Relaxed structures from a DFT study of these cases:
- W on Ga's site with added H near the interface of amorphous HfO2 on amorphous InGaZnO4
- W on Ga's site near the interface of amorphous HfO2 on amorphous InGaZnO4

They can include metastable forms and reference structures, such as a clean host or a free molecule. Learned potentials proposed many of the starting structures, and made any amorphous part.

A periodic cell (Ga19Hf40In20O160WZn20, net moment 1 μB), relaxed in r2SCAN:
260
Lattice="11 0 0 0 11 0 0 0 26.3517" pbc="T T T"
O 7.831 1.067 0.057
O 6.013 8.381 0.092
In 1.703 9.302 0.23
O 5.159 0.071 0.443
O 4.36 5.693 0.399
Ga 0.802 4.328 0.716
O 3.418 8.259 0.653
O 10.288 5.55 0.83
In 9.511 2.137 0.92
Zn 5.228 2.012 1.007
O 0.216 7.913 1.114
O 7.564 9.782 1.525
Zn 6.945 7.496 1.591
O 7.143 5.421 1.69
In 4.84 9.559 1.825
O 0.733 10.263 1.836
In 1.854 1.031 1.906
In 9.661 9.565 1.857
O 0.684 2.813 1.956
O 1.803 5.351 1.97
Zn 7.254 0.584 2.13
O 3.627 2.155 2.175
Ga 8.961 5.496 2.224
In 3.629 6.578 2.174
O 8.768 7.458 2.248
O 6.58 2.392 2.398
Ga 0.661 6.776 2.505
O 9.264 0.783 2.61
O 9.184 3.638 2.649
O 5.329 7.734 2.785
O 3.197 10.442 2.813
Zn 2.949 3.778 2.9
Zn 6.198 4.201 2.947
O 2.014 7.808 3.148
O 4.499 4.907 3.45
O 5.822 10.829 3.443
O 10.43 5.922 3.609
Ga 1.638 9.601 3.581
Zn 4.231 0.95 3.692
In 0.084 3.834 3.785
Zn 8.132 2.456 3.898
O 10.31 9.266 3.918
O 1.216 0.577 4.07
O 7.659 5.966 4.499
In 9.089 7.598 4.498
In 10.173 0.345 4.581
O 1.98 3.966 4.576
In 5.758 7.139 4.753
Ga 6.784 10.351 4.911
O 6.764 3.313 5.048
O 7.254 8.622 4.999
O 3.664 6.763 5.066
O 8.124 0.689 5.177
O 10.179 2.576 5.162
O 3.758 1.72 5.384
O 2.06 9.392 5.462
In 3.673 4.714 5.575
Ga 7.291 4.841 5.922
In 2.024 0.63 6.055
Zn 5.435 2.19 6.076
Ga 3.015 7.993 6.212
O 5.997 0.071 6.448
O 5.697 5.656 6.41
O 9.968 7.504 6.42
O 10.982 10.766 6.486
Zn 0.39 8.818 6.695
O 4.742 8.523 6.804
Ga 10.674 2.994 6.895
Ga 7.791 0.972 7.052
O 0.174 4.717 7.238
O 8.38 4.963 7.419
Ga 9.902 6.048 7.486
O 1.82 7.414 7.48
O 1.045 1.91 7.621
O 3.259 4.22 7.622
Ga 4.88 10.165 7.595
O 6.533 2.263 7.694
O 3.145 10.822 7.699
O 9.221 2.174 7.766
Zn 5.697 7.078 7.775
O 8.504 10.521 7.91
Zn 1.794 5.552 8.034
In 10.394 0.383 8.446
O 0.658 9.556 8.844
Zn 2.249 2.628 8.903
In 7.861 3.486 8.938
O 7.038 7.614 9.027
O 4.462 6.389 9.083
Ga 4.349 4.511 9.201
O 10.449 6.523 9.234
Ga 2.39 10.054 9.179
Zn 5.601 1.483 9.33
O 5.425 10.542 9.337
In 7.742 9.449 9.586
O 4.081 2.649 9.654
O 6.18 4.55 9.858
O 3.668 8.831 9.855
O 2.413 5.246 9.991
Ga 0.14 8.149 9.969
O 10.231 0.926 10.432
O 7.088 2.083 10.386
Ga 3.196 6.991 10.353
O 9.169 3.925 10.528
O 2.647 0.132 10.633
Ga 9.735 5.66 10.727
In 6.377 6.5 10.671
O 9.59 8.741 10.662
O 1.564 2.627 10.817
O 1.586 7.752 11.036
In 8.288 0.501 11.229
W 4.547 9.899 11.239
Zn 0.8 0.5 11.486
Ga 1.762 4.322 11.536
O 8.296 6.407 11.588
In 3.468 1.963 11.657
O 4.541 6.718 11.702
O 6.006 8.984 11.726
O 5.07 0.552 11.767
Zn 6.793 3.319 11.805
O 0.11 5.164 11.875
O 3.6 4.063 12.152
In 9.924 3.136 12.375
O 3.431 9.379 12.567
O 0.547 9.901 12.631
In 9.211 8.449 12.669
O 8.097 2.055 12.838
Ga 1.548 8.364 12.946
O 0.021 1.56 13.134
O 6.36 4.595 13.109
Ga 3.985 5.619 13.052
O 8.555 10.474 13.087
O 10.901 7.45 13.419
O 2.949 1.067 13.509
O 1.394 3.905 13.523
O 2.409 6.665 13.529
Zn 7.947 5.789 13.566
O 9.539 4.559 13.938
O 7.796 7.651 13.9
Zn 6.346 8.804 13.872
Zn 10.488 10.78 13.937
Hf 0.461 5.662 14.129
Hf 1.551 2.121 14.449
Zn 3.391 10.312 14.416
Hf 7.724 0.892 14.564
O 4.446 5.599 14.845
O 4.729 8.483 14.906
O 5.896 2.136 14.951
O 2.016 8.877 14.97
Hf 5.872 4.198 15.129
O 6.592 10.355 15.159
O 9.31 10.964 15.48
O 0.926 0.373 15.645
Hf 3.238 7.225 15.642
O 8.597 2.369 15.742
O 7.415 5.263 15.729
O 0.195 2.913 15.835
O 10.296 6.004 15.81
O 2.916 2.746 15.85
O 1.762 5.668 15.887
Hf 9.309 4.252 16.099
O 4.138 10.832 16.16
Hf 4.618 1.711 16.538
Hf 10.228 1.281 16.692
Hf 5.613 9.305 16.688
Hf 1.05 9.648 16.799
O 5.312 3.807 17.004
O 7.253 8.112 17.023
O 10.549 8.221 17.116
O 4.513 7.635 17.307
O 2.077 7.846 17.295
Hf 1.814 3.474 17.439
Hf 0.502 6.415 17.426
O 10.884 4.335 17.644
O 8.417 4.65 17.901
Hf 7.024 6.099 17.863
O 10.451 10.603 17.891
O 5.836 1.391 18.058
Hf 8.886 8.835 18.144
O 2.276 10.302 18.201
O 3.442 2.427 18.339
O 1.005 1.925 18.384
O 9.315 1.999 18.352
O 2.079 5.237 18.583
O 7.881 10.505 18.584
O 5.123 9.794 18.671
Hf 3.389 8.551 18.99
Hf 5.273 3.304 19.107
O 8.147 7.172 19.134
O 5.825 5.306 19.157
Hf 9.819 3.793 19.32
O 10.547 6.138 19.322
Hf 2.513 0.889 19.607
Hf 9.555 0.442 19.693
Hf 6.215 0.215 19.795
O 1.539 7.872 19.784
O 9.851 9.027 19.98
O 6.838 2.6 20.173
O 4.522 1.297 20.373
Hf 1.321 5.836 20.376
O 8.573 4.796 20.48
O 0.466 0.237 20.568
O 4.158 7.548 20.562
O 2.929 9.997 20.574
O 0.416 4.041 20.682
O 9.649 2.236 20.809
O 4.245 3.934 20.755
Hf 9.198 6.683 20.903
O 8.005 0.206 20.982
Hf 0.66 9.198 21.091
O 2.239 2.064 21.295
O 5.915 9.895 21.493
Hf 4.519 5.79 21.667
Hf 7.512 3.602 21.772
O 0.048 7.038 21.782
Hf 0.357 2.255 21.878
O 7.875 7.834 21.856
O 2.436 5.959 22.029
O 6.423 5.292 22.133
Hf 4.078 9.281 22.246
Hf 4.089 2.373 22.275
Hf 7.831 9.783 22.425
O 1.997 8.729 22.597
O 10.029 9.581 22.562
O 3.961 0.259 22.821
O 8.831 5.544 22.829
O 6.099 2.491 22.879
O 4.974 7.415 23.07
O 4.055 4.323 23.195
O 8.656 2.874 23.299
O 0.57 0.812 23.434
O 0.358 3.407 23.514
Hf 7.186 6.721 23.535
Hf 1.432 7.007 23.487
O 8.462 0.084 24.038
O 7.178 8.746 24.115
O 3.21 2.149 24.263
Hf 9.612 4.417 24.385
Hf 10.347 10.421 24.398
O 6.072 0.319 24.537
O 3.901 9.297 24.493
Hf 7.241 2.02 24.601
O 0.003 6.03 24.589
O 2.871 6.372 24.713
O 5.822 5.828 24.819
Hf 4.076 0.274 24.86
O 0.549 8.623 24.889
Hf 1.151 2.059 24.993
Hf 3.927 4.339 25.17
O 8.422 6.359 25.217
Hf 4.527 7.434 25.293
O 8.14 3.643 25.623
O 5.492 3.05 25.718
Hf 7.207 10.036 25.794
O 10.757 0.782 25.911
O 10.673 3.307 25.907
Hf 10.082 7.264 25.897
O 9.248 9.246 25.921
O 2.186 3.697 25.992
O 2.341 0.399 26.094
Zn 6.746 4.862 26.249

A periodic cell (Ga19Hf40In20O160WZn20, charge +3), relaxed in r2SCAN:
260
Lattice="11 0 0 0 11 0 0 0 26.3517" pbc="T T T"
O 7.803 1.052 0.071
O 5.992 8.403 0.115
In 1.678 9.33 0.228
O 4.348 5.705 0.426
O 5.147 0.083 0.464
Ga 0.823 4.346 0.725
O 3.389 8.281 0.669
In 9.47 2.172 0.876
O 10.331 5.603 0.881
Zn 5.2 2.018 0.979
O 0.18 7.964 1.133
O 7.59 9.773 1.546
Zn 6.946 7.538 1.601
O 7.153 5.462 1.662
In 4.812 9.566 1.826
In 1.866 1.052 1.897
In 9.667 9.553 1.867
O 0.721 10.3 1.868
O 0.733 2.848 1.99
O 1.804 5.368 2.006
Zn 7.221 0.586 2.088
O 3.634 2.175 2.196
Ga 8.963 5.524 2.24
In 3.599 6.607 2.169
O 8.752 7.463 2.32
O 6.552 2.416 2.379
Ga 0.633 6.793 2.498
O 9.202 3.683 2.626
O 9.198 0.903 2.671
Zn 6.126 4.228 2.763
O 5.308 7.737 2.795
O 3.199 10.465 2.845
Zn 2.921 3.797 2.896
O 1.989 7.82 3.168
O 5.842 10.843 3.449
O 4.509 4.893 3.485
Ga 1.635 9.617 3.58
Zn 4.254 0.978 3.69
O 10.439 5.941 3.653
Zn 8.124 2.467 3.783
In 0.086 3.859 3.776
O 10.293 9.289 3.941
O 1.229 0.59 4.104
O 7.658 5.934 4.527
In 9.082 7.597 4.522
In 10.186 0.379 4.572
O 1.979 3.959 4.611
In 5.758 7.055 4.715
Ga 6.819 10.311 4.885
O 7.222 8.568 5.045
O 6.878 3.177 5.107
O 3.666 6.726 5.079
O 10.223 2.608 5.178
O 8.196 0.554 5.284
O 3.784 1.767 5.399
O 2.065 9.397 5.479
In 3.665 4.677 5.581
Ga 7.306 4.76 5.902
Zn 5.505 2.114 6.043
In 2.05 0.633 6.053
Ga 3.008 7.973 6.19
O 6.011 0.057 6.409
O 5.658 5.503 6.374
O 9.941 7.522 6.464
O 10.963 10.747 6.501
Zn 0.399 8.806 6.667
O 4.738 8.466 6.809
Ga 10.709 3.027 6.895
Ga 7.807 0.964 7.078
O 0.148 4.735 7.387
O 8.385 4.93 7.41
Ga 9.861 6.075 7.541
O 1.834 7.409 7.488
Ga 4.883 10.138 7.515
O 1.084 1.918 7.604
O 3.273 4.196 7.646
O 6.55 2.245 7.709
Zn 5.629 6.95 7.709
O 3.172 10.82 7.713
O 9.268 2.163 7.759
Zn 1.816 5.55 8.054
O 8.439 10.68 8.267
In 10.465 0.409 8.421
Zn 2.327 2.582 8.88
In 7.904 3.448 8.913
O 7.111 7.329 8.875
O 0.669 9.591 8.871
O 4.51 6.318 9.135
Ga 4.381 4.452 9.229
Ga 2.427 9.991 9.18
O 5.647 10.447 9.181
Zn 5.676 1.412 9.331
O 10.328 6.648 9.299
In 7.59 9.206 9.375
O 4.158 2.591 9.654
O 3.724 8.784 9.806
O 6.219 4.444 9.936
O 2.414 5.233 10.011
Ga 0.02 8.277 10.014
O 7.245 1.909 10.338
O 10.374 0.926 10.401
Ga 3.17 6.98 10.356
O 2.844 0.047 10.629
O 9.028 3.945 10.638
O 9.395 9.035 10.576
Ga 9.706 5.655 10.749
In 6.355 6.455 10.673
O 1.674 2.548 10.809
O 1.538 7.823 10.999
O 6.25 8.902 11.214
W 4.678 9.846 11.157
In 8.569 0.653 11.31
Zn 0.961 0.561 11.499
Ga 1.785 4.264 11.54
O 5.22 0.506 11.64
O 8.308 6.523 11.573
In 3.602 1.938 11.679
Zn 6.963 3.367 11.72
O 4.526 6.738 11.701
O 0.111 5.11 11.818
O 3.606 4.043 12.18
In 10.024 3.213 12.482
O 0.546 9.89 12.541
In 9.103 8.465 12.599
O 3.773 9.333 12.575
O 8.18 2.131 12.853
O 8.302 10.447 12.935
Ga 3.974 5.632 13.045
Ga 1.458 8.311 12.953
O 0.052 1.525 13.084
O 6.388 4.607 13.066
O 10.808 7.428 13.324
O 2.962 1.011 13.461
O 1.327 3.877 13.499
O 2.362 6.644 13.473
Zn 7.932 5.786 13.585
O 7.843 7.638 13.944
O 9.538 4.616 13.952
Zn 10.629 10.749 13.955
Hf 0.461 5.677 14.145
Zn 6.487 8.76 14.296
Zn 3.459 10.266 14.427
Hf 1.582 2.091 14.455
Hf 7.686 0.941 14.554
O 4.452 5.647 14.825
O 5.879 2.153 14.904
O 1.999 8.857 14.892
O 4.728 8.548 14.989
Hf 5.862 4.216 15.105
O 9.339 0.015 15.318
O 6.625 10.429 15.331
O 0.928 0.358 15.596
O 8.566 2.382 15.741
O 7.406 5.273 15.713
Hf 3.245 7.251 15.669
O 2.917 2.768 15.815
O 0.185 2.907 15.786
O 10.295 6.02 15.812
O 1.76 5.688 15.867
Hf 9.293 4.272 16.11
O 4.094 10.857 16.19
Hf 4.622 1.731 16.538
Hf 10.208 1.298 16.663
Hf 1.013 9.649 16.805
Hf 5.572 9.392 16.857
O 5.312 3.813 16.976
O 7.191 8.116 17.029
O 10.517 8.22 17.131
O 2.04 7.864 17.269
Hf 1.801 3.482 17.423
Hf 0.485 6.421 17.445
O 4.466 7.691 17.361
O 10.867 4.327 17.623
O 10.399 10.61 17.824
O 8.399 4.658 17.898
Hf 7.004 6.102 17.873
O 5.812 1.385 18.055
Hf 8.849 8.831 18.159
O 2.218 10.297 18.211
O 0.991 1.913 18.324
O 9.303 2.002 18.326
O 3.426 2.446 18.317
O 2.05 5.245 18.575
O 7.819 10.495 18.582
O 5.05 9.835 18.771
Hf 3.328 8.552 19.036
Hf 5.24 3.312 19.108
O 5.798 5.303 19.149
O 8.126 7.171 19.143
Hf 9.8 3.793 19.32
O 10.515 6.116 19.324
Hf 2.487 0.893 19.605
Hf 9.529 0.439 19.678
O 1.491 7.863 19.775
Hf 6.202 0.265 19.851
O 9.834 9.086 19.961
O 6.794 2.563 20.171
O 4.476 1.309 20.374
Hf 1.293 5.825 20.389
O 8.542 4.778 20.485
O 0.437 0.257 20.555
O 4.121 7.564 20.6
O 2.864 10.004 20.591
O 0.394 4.03 20.678
O 9.622 2.234 20.79
O 4.23 3.942 20.761
Hf 9.173 6.66 20.922
O 8.002 0.214 20.991
Hf 0.637 9.211 21.102
O 2.208 2.072 21.285
O 5.9 9.923 21.524
Hf 4.495 5.792 21.693
Hf 7.469 3.586 21.766
O 0.025 7.037 21.778
Hf 0.326 2.236 21.871
O 7.857 7.838 21.855
O 2.41 5.949 22.038
O 6.407 5.29 22.14
Hf 4.051 2.378 22.281
Hf 4.055 9.284 22.258
Hf 7.815 9.785 22.43
O 1.977 8.725 22.602
O 10.021 9.586 22.568
O 3.932 0.264 22.826
O 8.823 5.566 22.84
O 6.067 2.474 22.876
O 4.968 7.423 23.087
O 4.04 4.329 23.209
O 8.614 2.887 23.295
O 0.56 0.815 23.442
O 0.326 3.4 23.513
Hf 7.168 6.727 23.532
Hf 1.42 7.006 23.491
O 8.448 0.089 24.046
O 7.178 8.739 24.128
O 3.187 2.15 24.267
Hf 9.618 4.402 24.363
Hf 10.335 10.431 24.399
O 6.057 0.303 24.545
O 3.878 9.302 24.502
Hf 7.207 2.013 24.6
O 10.988 6.029 24.591
O 2.862 6.385 24.727
O 5.804 5.831 24.83
Hf 4.062 0.279 24.858
O 0.537 8.628 24.899
Hf 1.144 2.077 24.994
Hf 3.945 4.35 25.186
O 8.405 6.341 25.25
Hf 4.508 7.447 25.301
O 5.495 3.036 25.697
O 8.178 3.6 25.657
Hf 7.207 10.029 25.795
O 10.736 0.81 25.921
O 10.692 3.347 25.927
Hf 10.078 7.268 25.891
O 9.239 9.245 25.924
O 2.205 3.7 26.013
O 2.33 0.409 26.114
Zn 6.859 4.933 26.191

A periodic cell (Ga19Hf40In20O160WZn20, charge +1, net moment 2 μB), relaxed in r2SCAN:
260
Lattice="11 0 0 0 11 0 0 0 26.3517" pbc="T T T"
O 7.82 1.055 0.057
O 6.005 8.385 0.097
In 1.694 9.307 0.23
O 5.151 0.075 0.447
O 4.351 5.697 0.405
Ga 0.809 4.332 0.721
O 3.408 8.262 0.658
O 10.299 5.563 0.845
In 9.489 2.155 0.902
Zn 5.216 2.017 1.001
O 0.207 7.925 1.118
O 7.569 9.777 1.53
Zn 6.944 7.508 1.598
O 7.144 5.433 1.686
In 4.829 9.559 1.822
O 0.726 10.274 1.842
In 1.855 1.036 1.9
In 9.661 9.565 1.858
O 0.697 2.822 1.965
O 1.801 5.355 1.985
Zn 7.241 0.585 2.106
O 3.627 2.159 2.182
Ga 8.96 5.505 2.229
In 3.622 6.581 2.179
O 8.766 7.462 2.263
O 6.582 2.402 2.38
Ga 0.654 6.782 2.504
O 9.244 0.819 2.621
O 9.19 3.652 2.642
O 5.322 7.737 2.79
O 3.194 10.444 2.82
Zn 2.94 3.779 2.909
Zn 6.185 4.206 2.911
O 2.006 7.812 3.158
O 5.826 10.837 3.435
O 4.499 4.902 3.457
O 10.431 5.931 3.622
Ga 1.633 9.604 3.581
Zn 4.23 0.951 3.69
In 0.085 3.844 3.78
Zn 8.133 2.449 3.856
O 10.309 9.275 3.923
O 1.223 0.576 4.08
O 7.657 5.967 4.504
In 9.089 7.6 4.502
In 10.181 0.36 4.57
O 1.976 3.962 4.596
In 5.756 7.127 4.747
Ga 6.8 10.348 4.888
O 6.792 3.286 5.044
O 7.252 8.617 5.012
O 3.661 6.747 5.07
O 8.149 0.665 5.199
O 10.198 2.587 5.167
O 3.761 1.725 5.386
O 2.055 9.39 5.476
In 3.677 4.698 5.582
Ga 7.296 4.824 5.909
Zn 5.451 2.184 6.049
In 2.031 0.629 6.056
Ga 3.01 7.98 6.207
O 6.01 0.079 6.422
O 5.685 5.611 6.399
O 9.964 7.513 6.433
O 10.964 10.763 6.489
Zn 0.392 8.818 6.679
O 4.746 8.502 6.792
Ga 10.693 3.009 6.891
Ga 7.794 0.988 7.046
O 0.165 4.725 7.31
O 8.378 4.963 7.415
Ga 9.889 6.064 7.508
O 1.833 7.412 7.501
Ga 4.893 10.157 7.547
O 1.057 1.908 7.622
O 3.269 4.198 7.65
O 6.535 2.275 7.684
O 3.171 10.83 7.707
O 9.238 2.179 7.76
Zn 5.677 7.037 7.753
Zn 1.813 5.545 8.041
O 8.473 10.591 8.037
In 10.424 0.404 8.435
Zn 2.296 2.615 8.885
In 7.873 3.481 8.917
O 0.665 9.582 8.851
O 7.076 7.521 8.97
O 4.49 6.359 9.109
Ga 4.367 4.487 9.232
Ga 2.41 10.03 9.173
Zn 5.627 1.447 9.302
O 10.394 6.578 9.266
O 5.56 10.489 9.258
In 7.657 9.382 9.518
O 4.125 2.619 9.667
O 3.693 8.808 9.818
O 6.202 4.514 9.927
O 2.421 5.227 10.011
Ga 0.087 8.208 9.978
O 7.141 2.01 10.348
Ga 3.178 6.981 10.348
O 10.266 0.923 10.425
O 2.746 0.085 10.636
O 9.075 3.936 10.595
O 9.513 8.891 10.618
Ga 9.724 5.649 10.735
In 6.363 6.514 10.68
O 1.619 2.569 10.817
O 1.562 7.783 11.013
W 4.6 9.848 11.205
In 8.378 0.565 11.258
O 6.118 8.905 11.448
Zn 0.87 0.544 11.479
Ga 1.777 4.274 11.545
O 8.316 6.475 11.587
O 5.153 0.493 11.725
In 3.546 1.931 11.669
Zn 6.864 3.361 11.736
O 4.52 6.717 11.703
O 0.11 5.12 11.849
O 3.609 4.037 12.175
In 9.958 3.166 12.423
In 9.168 8.427 12.621
O 3.567 9.33 12.571
O 0.573 9.909 12.59
O 8.121 2.08 12.839
Ga 1.524 8.348 12.943
O 8.473 10.446 13.029
O 0.034 1.546 13.115
O 6.385 4.592 13.098
Ga 3.97 5.618 13.051
O 10.872 7.439 13.365
O 2.97 1.037 13.498
O 1.371 3.889 13.519
O 2.388 6.658 13.513
Zn 7.945 5.774 13.569
O 9.542 4.58 13.945
O 7.834 7.632 13.93
Zn 10.501 10.762 13.898
Hf 0.469 5.666 14.133
Zn 6.441 8.773 14.128
Zn 3.433 10.285 14.422
Hf 1.566 2.094 14.452
Hf 7.704 0.93 14.566
O 4.453 5.627 14.836
O 5.89 2.145 14.935
O 2.011 8.868 14.942
O 4.732 8.525 14.95
Hf 5.869 4.211 15.118
O 6.614 10.396 15.257
O 9.329 -0.001 15.4
O 0.931 0.374 15.632
O 8.582 2.381 15.743
O 7.412 5.27 15.727
Hf 3.239 7.241 15.656
O 2.916 2.757 15.835
O 0.192 2.915 15.813
O 10.301 6.013 15.806
O 1.765 5.678 15.882
Hf 9.307 4.265 16.104
O 4.118 10.846 16.182
Hf 4.617 1.724 16.54
Hf 10.226 1.291 16.676
Hf 5.591 9.356 16.79
Hf 1.032 9.652 16.797
O 5.31 3.811 16.992
O 7.221 8.114 17.031
O 10.532 8.222 17.121
O 4.487 7.673 17.336
O 2.057 7.855 17.287
Hf 1.809 3.482 17.43
Hf 0.494 6.421 17.436
O 10.878 4.335 17.634
O 8.414 4.655 17.899
Hf 7.021 6.1 17.868
O 10.424 10.608 17.858
O 5.824 1.39 18.059
Hf 8.869 8.835 18.153
O 2.245 10.301 18.207
O 9.311 2.001 18.339
O 3.434 2.439 18.33
O 0.998 1.926 18.359
O 2.066 5.244 18.58
O 7.848 10.502 18.582
O 5.085 9.819 18.729
Hf 3.354 8.554 19.017
Hf 5.257 3.309 19.108
O 8.141 7.172 19.14
O 5.815 5.304 19.151
Hf 9.813 3.791 19.319
O 10.531 6.129 19.323
Hf 2.498 0.893 19.607
Hf 9.544 0.441 19.685
Hf 6.21 0.248 19.828
O 1.513 7.87 19.782
O 9.843 9.066 19.969
O 6.814 2.577 20.175
O 4.497 1.303 20.375
Hf 1.307 5.832 20.383
O 8.555 4.782 20.477
O 0.453 0.249 20.56
O 4.138 7.556 20.582
O 2.894 10.002 20.585
O 0.405 4.038 20.68
O 9.636 2.236 20.801
O 4.238 3.94 20.757
Hf 9.185 6.664 20.916
O 8.006 0.21 20.987
Hf 0.648 9.208 21.099
O 2.223 2.071 21.291
O 5.909 9.91 21.51
Hf 4.506 5.791 21.684
Hf 7.493 3.593 21.772
O 0.035 7.037 21.781
Hf 0.341 2.248 21.877
O 7.869 7.832 21.855
O 2.422 5.954 22.034
O 6.414 5.289 22.135
Hf 4.07 2.375 22.279
Hf 4.067 9.283 22.255
Hf 7.826 9.78 22.427
O 1.987 8.726 22.599
O 10.028 9.582 22.563
O 3.946 0.261 22.823
O 8.826 5.546 22.829
O 6.082 2.483 22.877
O 4.972 7.417 23.078
O 4.045 4.325 23.201
O 8.633 2.88 23.303
O 0.565 0.812 23.434
O 0.341 3.404 23.513
Hf 7.178 6.72 23.536
Hf 1.422 7.007 23.492
O 8.457 0.081 24.038
O 7.181 8.739 24.118
O 3.2 2.149 24.264
Hf 9.61 4.411 24.384
Hf 10.341 10.423 24.4
O 6.064 0.31 24.537
O 3.891 9.297 24.496
Hf 7.222 2.016 24.605
O 10.993 6.029 24.59
O 2.865 6.375 24.715
O 5.815 5.825 24.824
Hf 4.069 0.275 24.861
O 0.542 8.622 24.892
Hf 1.146 2.064 24.993
Hf 3.931 4.341 25.178
O 8.415 6.342 25.226
Hf 4.518 7.435 25.299
O 8.155 3.62 25.647
O 5.493 3.043 25.709
Hf 7.206 10.03 25.793
O 10.746 0.793 25.911
O 10.68 3.32 25.912
Hf 10.077 7.263 25.899
O 9.243 9.243 25.922
O 2.191 3.696 25.999
O 2.333 0.4 26.098
Zn 6.782 4.882 26.235
